Cubic FeIn12 from first principles

This crystal was built from FeAl12 (Im-3; itself a constructed crystal) by replacing Al by In.

r2SCAN: meta-GGA DFT (VASP), gave the structure
PBEsol: plane-wave DFT (VASP), relaxed for itself
SevenNet-l3i5: machine-learned potential, relaxed for itself

Computing times, on virtual CPUs of a shared Intel Xeon server
Method | k-points | One run
r2SCAN (VASP) | 6×6×6 | not given
r2SCAN (GPAW) | 6×6×6 | 28 min on 8 CPUs
PBEsol (VASP) | 6×6×6 | not given
SevenNet-l3i5 | n/a | under 1 s on 1 CPU
One run is the wall time to compute the 13-atom cell from scratch, at fixed geometry with those k-points, plus any analysis of its bands, orbitals and charges, which differs between methods.

A machine-learned potential finds that this structure, once disturbed, distorts and gains at least 36 meV per atom. r2SCAN tends to overstate a metal's moments. The density of states is a broadened average over interpolated bands, and can be 20% or more from the value at the Fermi level itself. The spins were started parallel, and another order may lie lower.

The crystal is cubic, Im-3 (No. 204), with a = 8.606 Å. Its sites are In 24g (0, 0.306, 0.185); Fe 2a (0, 0, 0).

Property | r2SCAN | PBEsol | SevenNet-l3i5
Formation energy (eV/atom) | 0.065 | 0.084 | 0.108
Spin moment per atom (μB) | 0.21 | 0.17 | n/a
Volume per atom (Å³) | 24.52 | 23.62 | 24.89
Bulk modulus (GPa) | n/a | n/a | 38
Density of states within 0.4 eV of E_F (states/eV per atom) | 0.45 | 0.53 | n/a

It has no band gap in r2SCAN, and the states at the Fermi level are mainly In p, Fe d and In s.

At 0 K, SevenNet-l3i5 finds a vibration that is very soft or unstable. In r2SCAN it is unstable against its elements.